Relaxed structures from a DFT study of these cases:
- ZrCl4 adsorbed on bare TiN(100)
- the reaction ZrCl4 → ZrCl3* + Cl* on bare TiN(100)

They can include metastable forms and reference structures, such as a clean host or a free molecule. Learned potentials proposed many of the starting structures, and made any amorphous part.

A slab (Cl4N52Ti52Zr), relaxed in r2SCAN+rVV10 with the first 52 atoms held:
109
Lattice="10.77 0 0 0 10.77 0 0 0 25" pbc="T T F"
N 0 0 6
Ti 2.071 0.414 6
N 4.142 0.828 6
Ti 6.214 1.243 6
N 8.285 1.657 6
Ti 10.356 2.071 6
N 1.657 2.485 6
Ti 3.728 2.9 6
N 5.799 3.314 6
Ti 7.87 3.728 6
N 9.942 4.142 6
Ti 1.243 4.557 6
N 3.314 4.971 6
Ti 5.385 5.385 6
N 7.456 5.799 6
Ti 9.527 6.214 6
N 0.828 6.628 6
Ti 2.9 7.042 6
N 4.971 7.456 6
Ti 7.042 7.87 6
N 9.113 8.285 6
Ti 0.414 8.699 6
N 2.485 9.113 6
Ti 4.557 9.527 6
N 6.628 9.942 6
Ti 8.699 10.356 6
Ti 0 0 8.112
N 2.071 0.414 8.112
Ti 4.142 0.828 8.112
N 6.214 1.243 8.112
Ti 8.285 1.657 8.112
N 10.356 2.071 8.112
Ti 1.657 2.485 8.112
N 3.728 2.9 8.112
Ti 5.799 3.314 8.112
N 7.87 3.728 8.112
Ti 9.942 4.142 8.112
N 1.243 4.557 8.112
Ti 3.314 4.971 8.112
N 5.385 5.385 8.112
Ti 7.456 5.799 8.112
N 9.527 6.214 8.112
Ti 0.828 6.628 8.112
N 2.9 7.042 8.112
Ti 4.971 7.456 8.112
N 7.042 7.87 8.112
Ti 9.113 8.285 8.112
N 0.414 8.699 8.112
Ti 2.485 9.113 8.112
N 4.557 9.527 8.112
Ti 6.628 9.942 8.112
N 8.699 10.356 8.112
Ti 2.054 0.382 10.228
N 4.139 0.825 10.237
Ti 6.22 1.244 10.218
N 8.287 1.655 10.237
Ti 10.359 2.049 10.224
N 1.658 2.483 10.239
Ti 3.73 2.892 10.217
N 5.799 3.313 10.232
Ti 7.867 3.735 10.217
N 9.941 4.144 10.238
Ti 1.241 4.578 10.223
N 3.312 4.974 10.237
Ti 5.379 5.382 10.217
N 7.46 5.802 10.237
Ti 9.545 6.247 10.228
Ti 2.866 7.059 10.229
N 4.968 7.455 10.239
Ti 7.064 7.874 10.224
Ti 4.535 9.523 10.223
N 6.631 9.942 10.238
Ti 8.732 10.34 10.228
N 0.824 6.637 10.266
N 9.122 8.289 10.266
N 2.476 9.109 10.266
N 0.004 10.76 10.266
Ti 0.414 8.699 10.453
Ti 4.15 0.848 12.228
Ti 8.264 1.665 12.229
Ti 1.672 2.501 12.226
Ti 5.799 3.313 12.23
Ti 9.927 4.126 12.226
Ti 3.334 4.964 12.229
Ti 7.449 5.778 12.228
Ti 4.988 7.442 12.226
Ti 6.611 9.956 12.225
N 2.089 0.439 12.343
N 10.346 2.108 12.338
N 1.252 4.521 12.337
N 9.509 6.188 12.343
N 2.925 7.023 12.342
N 7.006 7.861 12.338
N 4.592 9.537 12.337
N 8.674 10.374 12.342
Ti 10.757 0.089 12.367
N 6.212 1.248 12.382
N 3.734 2.901 12.381
N 7.864 3.726 12.381
N 5.387 5.379 12.381
Ti 0.841 6.538 12.367
Ti 9.023 8.27 12.366
Ti 2.575 9.126 12.367
N 0.414 8.699 12.514
Zr 0.417 8.697 14.577
Cl 10.704 0.344 14.926
Cl 0.895 6.28 14.927
Cl 8.769 8.216 14.926
Cl 2.834 9.179 14.927

A slab (Cl4N52Ti52Zr), relaxed in r2SCAN+rVV10 with the first 52 atoms held:
109
Lattice="10.77 0 0 0 10.77 0 0 0 25" pbc="T T F"
N 0 0 6
Ti 2.071 0.414 6
N 4.142 0.828 6
Ti 6.214 1.243 6
N 8.285 1.657 6
Ti 10.356 2.071 6
N 1.657 2.485 6
Ti 3.728 2.9 6
N 5.799 3.314 6
Ti 7.87 3.728 6
N 9.942 4.142 6
Ti 1.243 4.557 6
N 3.314 4.971 6
Ti 5.385 5.385 6
N 7.456 5.799 6
Ti 9.527 6.214 6
N 0.828 6.628 6
Ti 2.9 7.042 6
N 4.971 7.456 6
Ti 7.042 7.87 6
N 9.113 8.285 6
Ti 0.414 8.699 6
N 2.485 9.113 6
Ti 4.557 9.527 6
N 6.628 9.942 6
Ti 8.699 10.356 6
Ti 0 0 8.112
N 2.071 0.414 8.112
Ti 4.142 0.828 8.112
N 6.214 1.243 8.112
Ti 8.285 1.657 8.112
N 10.356 2.071 8.112
Ti 1.657 2.485 8.112
N 3.728 2.9 8.112
Ti 5.799 3.314 8.112
N 7.87 3.728 8.112
Ti 9.942 4.142 8.112
N 1.243 4.557 8.112
Ti 3.314 4.971 8.112
N 5.385 5.385 8.112
Ti 7.456 5.799 8.112
N 9.527 6.214 8.112
Ti 0.828 6.628 8.112
N 2.9 7.042 8.112
Ti 4.971 7.456 8.112
N 7.042 7.87 8.112
Ti 9.113 8.285 8.112
N 0.414 8.699 8.112
Ti 2.485 9.113 8.112
N 4.557 9.527 8.112
Ti 6.628 9.942 8.112
N 8.699 10.356 8.112
Ti 2.079 0.416 10.217
N 4.145 0.825 10.237
Ti 6.217 1.221 10.224
N 8.285 1.654 10.239
Ti 10.358 2.064 10.217
N 1.657 2.485 10.232
Ti 3.726 2.907 10.217
N 5.798 3.316 10.239
Ti 7.867 3.749 10.223
N 9.939 4.146 10.237
Ti 1.236 4.554 10.217
N 3.317 4.973 10.237
Ti 5.402 5.418 10.229
Ti 9.495 6.231 10.228
N 0.826 6.627 10.239
Ti 2.922 7.046 10.223
Ti 0.392 8.695 10.223
N 2.487 9.114 10.239
Ti 4.589 9.51 10.228
Ti 8.682 10.323 10.228
N 10.767 10.767 10.237
N 7.452 5.808 10.266
N 4.98 7.46 10.266
N 9.104 8.281 10.266
N 6.632 9.932 10.266
Ti 7.042 7.87 10.453
Ti 0.007 0.02 12.229
Ti 4.122 0.836 12.228
Ti 8.299 1.674 12.226
Ti 1.657 2.485 12.23
Ti 5.784 3.297 12.226
Ti 9.962 4.135 12.229
Ti 3.306 4.95 12.229
Ti 0.845 6.614 12.225
Ti 2.469 9.128 12.226
N 6.203 1.279 12.338
N 7.88 3.692 12.338
N 5.367 5.36 12.342
N 9.552 6.195 12.343
N 2.864 7.032 12.337
N 0.45 8.708 12.337
N 4.531 9.545 12.342
N 8.717 10.381 12.342
N 2.069 0.42 12.382
N 10.361 2.073 12.381
N 3.722 2.898 12.381
N 1.245 4.551 12.381
Ti 7.469 5.708 12.366
Ti 4.881 7.443 12.366
Ti 9.203 8.297 12.366
Ti 6.615 10.032 12.366
N 7.042 7.87 12.514
Zr 7.041 7.869 14.577
Cl 7.522 5.452 14.927
Cl 4.624 7.388 14.927
Cl 9.459 8.35 14.925
Cl 6.561 10.287 14.926
